Relaxed crystal structures

InBO3 (R-3c), relaxed in B3LYP:
{"group": "R-3c", "cell": {"a": 4.867, "c": 15.72}, "sites": [["In", "6b", 0, 0, 0], ["B", "6a", 0, 0, 0.25], ["O", "18e", 0.2828, 0, 0.25]]}
